Relaxed surfaces of Pt4ZnSi3Ga4 (R3m)

Miller indices refer to the conventional cell with roughly a = 4.1 Å, c = 40.2 Å. A slab's termination, or an adsorbate's site, needn't be the most stable one. Unless it was free, the lattice is the bulk crystal's, which may come from another functional.

A (0001) slab (4 Ga, 4 Pt, 3 Si and 1 Zn atoms), relaxed in r2SCAN with the first 6 atoms held:
12
Lattice="4.0779 0 0 -2.0389 3.5315 0 0 0 26.5312" pbc="T T F"
Zn 2.039 1.177 6.189
Pt 0 2.354 7.032
Si 0 0 7.466
Si 0 2.354 9.438
Pt 0 0 9.966
Ga 2.039 1.177 11.077
Ga 0 0 12.687
Pt 2.039 1.177 13.636
Ga 0 2.354 14.698
Ga 2.039 1.177 16.237
Pt 0 2.354 17.299
Si 0 0 17.909

A (0001) slab with H added as an adsorbate (12 Ga, 1 H, 12 Pt, 9 Si and 3 Zn atoms), relaxed in r2SCAN with the first 18 atoms held:
37
Lattice="0 7.0631 0 -6.1168 3.5315 0 0 0 26.5312" pbc="T T F"
Zn -2.039 1.177 6.189
Zn -4.078 4.709 6.189
Zn 0 4.709 6.189
Pt -4.078 2.354 7.032
Pt 0 2.354 7.032
Pt -2.039 5.886 7.032
Si 0 0 7.466
Si -2.039 3.532 7.466
Si -4.078 7.063 7.466
Si -4.078 2.354 9.438
Si 0 2.354 9.438
Si -2.039 5.886 9.438
Pt 0 0 9.966
Pt -2.039 3.532 9.966
Pt -4.078 7.063 9.966
Ga -2.039 1.177 11.077
Ga -4.078 4.709 11.077
Ga 0 4.709 11.077
Ga 0 0 12.628
Ga -2.039 3.532 12.665
Ga -4.078 7.063 12.665
Pt -2.022 1.167 13.64
Pt -4.095 4.699 13.64
Pt 0 4.728 13.64
Ga -4.066 2.348 14.637
Ga 0 2.368 14.637
Ga -2.051 5.879 14.637
Ga -2.031 1.173 16.23
Ga -4.085 4.704 16.23
Ga 0 4.718 16.23
Pt -4.076 2.353 17.235
Pt 0 2.356 17.235
Pt -2.041 5.885 17.235
Si -2.039 3.532 17.809
Si -4.078 7.063 17.809
Si 0 0 17.923
H 0 0 19.418

A (0001) slab with H added as an adsorbate (12 Ga, 1 H, 12 Pt, 9 Si and 3 Zn atoms), relaxed in r2SCAN with the first 18 atoms held:
37
Lattice="0 7.0631 0 -6.1168 3.5315 0 0 0 26.5312" pbc="T T F"
Zn -2.039 1.177 6.189
Zn -4.078 4.709 6.189
Zn 0 4.709 6.189
Pt -4.078 2.354 7.032
Pt 0 2.354 7.032
Pt -2.039 5.886 7.032
Si 0 0 7.466
Si -2.039 3.532 7.466
Si -4.078 7.063 7.466
Si -4.078 2.354 9.438
Si 0 2.354 9.438
Si -2.039 5.886 9.438
Pt 0 0 9.966
Pt -2.039 3.532 9.966
Pt -4.078 7.063 9.966
Ga -2.039 1.177 11.077
Ga -4.078 4.709 11.077
Ga 0 4.709 11.077
Ga -2.042 3.534 12.672
Ga -4.074 7.065 12.661
Ga 0.001 7.059 12.672
Pt -2.039 1.177 13.631
Pt -4.083 4.718 13.629
Pt -6.111 8.232 13.629
Ga -4.082 2.359 14.678
Ga -0.005 2.352 14.687
Ga -2.037 5.88 14.678
Ga -2.01 1.194 16.207
Ga -4.111 4.709 16.217
Ga -0.017 4.68 16.217
Pt -2.062 5.874 17.288
Pt -4.1 9.404 17.288
Pt -0.035 2.334 17.374
Si -2.107 3.541 17.856
Si -0.026 6.999 17.856
Si -4.012 7.101 17.898
H -5.259 6.381 18.799

A (0001) slab with H added as an adsorbate (12 Ga, 1 H, 12 Pt, 9 Si and 3 Zn atoms), relaxed in r2SCAN with the first 18 atoms held:
37
Lattice="0 7.0631 0 -6.1168 3.5315 0 0 0 26.5312" pbc="T T F"
Zn -2.039 1.177 6.189
Zn -4.078 4.709 6.189
Zn 0 4.709 6.189
Pt -4.078 2.354 7.032
Pt 0 2.354 7.032
Pt -2.039 5.886 7.032
Si 0 0 7.466
Si -2.039 3.532 7.466
Si -4.078 7.063 7.466
Si -4.078 2.354 9.438
Si 0 2.354 9.438
Si -2.039 5.886 9.438
Pt 0 0 9.966
Pt -2.039 3.532 9.966
Pt -4.078 7.063 9.966
Ga -2.039 1.177 11.077
Ga -4.078 4.709 11.077
Ga 0 4.709 11.077
Ga -2.042 3.533 12.671
Ga -4.076 7.064 12.67
Ga 0 7.06 12.671
Pt -2.035 1.179 13.627
Pt -4.083 4.711 13.628
Pt 0 4.703 13.628
Ga -0.001 2.354 14.695
Ga -2.04 5.886 14.677
Ga -4.078 9.416 14.677
Ga -2.001 1.199 16.213
Ga -4.116 4.728 16.213
Ga -0.002 4.666 16.213
Pt -2.04 5.884 17.294
Pt -4.08 9.417 17.294
Pt -0.002 2.353 17.478
Si -2.096 3.562 17.858
Si -0.002 6.999 17.858
Si -4.024 7.094 17.855
H -6.084 5.905 19.082

A (0001) slab with CO added as an adsorbate (1 C, 12 Ga, 1 O, 12 Pt, 9 Si and 3 Zn atoms), relaxed in r2SCAN with the first 18 atoms held:
38
Lattice="0 7.0631 0 -6.1168 3.5315 0 0 0 26.5312" pbc="T T F"
Si 0 0 6.147
Si -2.039 3.532 6.147
Si -4.078 7.063 6.147
Pt -4.078 2.354 6.746
Pt 0 2.354 6.746
Pt -2.039 5.886 6.746
Ga -2.039 1.177 7.8
Ga -4.078 4.709 7.8
Ga 0 4.709 7.8
Ga -4.078 2.354 9.364
Ga 0 2.354 9.364
Ga -2.039 5.886 9.364
Pt -2.039 1.177 10.384
Pt -4.078 4.709 10.384
Pt 0 4.709 10.384
Ga 0 0 11.382
Ga -2.039 3.532 11.382
Ga -4.078 7.063 11.382
Ga -4.072 4.712 12.945
Ga -2.028 1.183 12.955
Ga -6.106 8.247 12.955
Pt -6.094 3.544 14.076
Pt -2.027 3.544 14.07
Pt -4.061 7.067 14.07
Si -4.06 2.36 14.588
Si -6.103 5.899 14.588
Si -2.019 5.897 14.576
Si -2.342 3.357 16.599
Si -4.38 6.888 16.599
Si -0.293 6.894 16.597
Pt -2.355 5.704 16.946
Pt -0.294 2.172 16.964
Pt -4.383 9.254 16.964
Zn -0.305 4.536 17.787
Zn -2.341 8.063 17.787
Zn -4.375 4.537 17.973
C -4.338 4.559 19.961
O -4.316 4.571 21.096

A (0001) slab with CO added as an adsorbate (1 C, 12 Ga, 1 O, 12 Pt, 9 Si and 3 Zn atoms), relaxed in r2SCAN with the first 18 atoms held:
38
Lattice="0 7.0631 0 -6.1168 3.5315 0 0 0 26.5312" pbc="T T F"
Zn -2.039 1.177 6.189
Zn -4.078 4.709 6.189
Zn 0 4.709 6.189
Pt -4.078 2.354 7.032
Pt 0 2.354 7.032
Pt -2.039 5.886 7.032
Si 0 0 7.466
Si -2.039 3.532 7.466
Si -4.078 7.063 7.466
Si -4.078 2.354 9.438
Si 0 2.354 9.438
Si -2.039 5.886 9.438
Pt 0 0 9.966
Pt -2.039 3.532 9.966
Pt -4.078 7.063 9.966
Ga -2.039 1.177 11.077
Ga -4.078 4.709 11.077
Ga 0 4.709 11.077
Ga 0.001 0.001 12.637
Ga -2.039 3.532 12.678
Ga -4.077 7.064 12.678
Pt -2.019 1.167 13.637
Pt -4.096 4.699 13.637
Pt 0.001 4.731 13.637
Ga -4.069 2.351 14.657
Ga -6.116 5.897 14.658
Ga -2.046 5.882 14.658
Ga -2.063 1.194 16.221
Ga -4.052 4.725 16.222
Ga -6.116 8.213 16.221
Pt -4.086 2.362 17.268
Pt -6.116 5.877 17.269
Pt -2.028 5.894 17.269
Si -2.037 3.534 17.809
Si -4.077 7.066 17.809
Si -6.116 3.534 17.864
C -6.108 3.537 19.694
O -6.101 3.538 20.838

A (0001) slab with CO added as an adsorbate (1 C, 12 Ga, 1 O, 12 Pt, 9 Si and 3 Zn atoms), relaxed in r2SCAN with the first 18 atoms held:
38
Lattice="0 7.0631 0 -6.1168 3.5315 0 0 0 26.5312" pbc="T T F"
Zn -2.039 1.177 6.189
Zn -4.078 4.709 6.189
Zn 0 4.709 6.189
Pt -4.078 2.354 7.032
Pt 0 2.354 7.032
Pt -2.039 5.886 7.032
Si 0 0 7.466
Si -2.039 3.532 7.466
Si -4.078 7.063 7.466
Si -4.078 2.354 9.438
Si 0 2.354 9.438
Si -2.039 5.886 9.438
Pt 0 0 9.966
Pt -2.039 3.532 9.966
Pt -4.078 7.063 9.966
Ga -2.039 1.177 11.077
Ga -4.078 4.709 11.077
Ga 0 4.709 11.077
Ga -2.053 3.54 12.671
Ga 0 7.046 12.671
Ga -4.064 7.072 12.671
Pt -2.021 1.188 13.631
Pt -4.096 4.719 13.631
Pt 0 4.688 13.631
Ga -4.078 2.355 14.638
Ga -2.039 5.886 14.638
Ga 0 2.354 14.689
Ga -1.956 1.225 16.211
Ga 0 4.613 16.211
Ga -4.161 4.757 16.211
Pt -4.078 2.355 17.228
Pt -2.039 5.886 17.228
Pt 0 2.354 17.643
Si -2.152 3.597 17.763
Si 0 6.932 17.763
Si -3.965 7.129 17.763
C -6.113 5.884 19.535
O -6.11 5.882 20.678

A (0001) slab (12 Ga, 12 Pt, 9 Si and 3 Zn atoms), relaxed in r2SCAN with the first 18 atoms held:
36
Lattice="0 7.0631 0 -6.1168 3.5315 0 0 0 26.5312" pbc="T T F"
Si 0 0 6.147
Si -2.039 3.532 6.147
Si -4.078 7.063 6.147
Pt -4.078 2.354 6.746
Pt 0 2.354 6.746
Pt -2.039 5.886 6.746
Ga -2.039 1.177 7.8
Ga -4.078 4.709 7.8
Ga 0 4.709 7.8
Ga -4.078 2.354 9.364
Ga 0 2.354 9.364
Ga -2.039 5.886 9.364
Pt -2.039 1.177 10.384
Pt -4.078 4.709 10.384
Pt 0 4.709 10.384
Ga 0 0 11.382
Ga -2.039 3.532 11.382
Ga -4.078 7.063 11.382
Ga -2.033 1.181 12.952
Ga -4.072 4.712 12.952
Ga -6.11 8.244 12.952
Pt -6.103 3.539 14.072
Pt -2.024 3.539 14.071
Pt -4.064 7.072 14.071
Si -4.065 2.362 14.587
Si -6.103 5.893 14.587
Si -2.027 5.893 14.587
Si -2.332 3.363 16.584
Si -4.371 6.893 16.584
Si -0.292 6.894 16.584
Pt -0.3 2.182 16.969
Pt -2.337 5.714 16.969
Pt -4.377 9.244 16.969
Zn -4.374 4.538 17.805
Zn -0.296 4.538 17.807
Zn -2.335 8.069 17.807
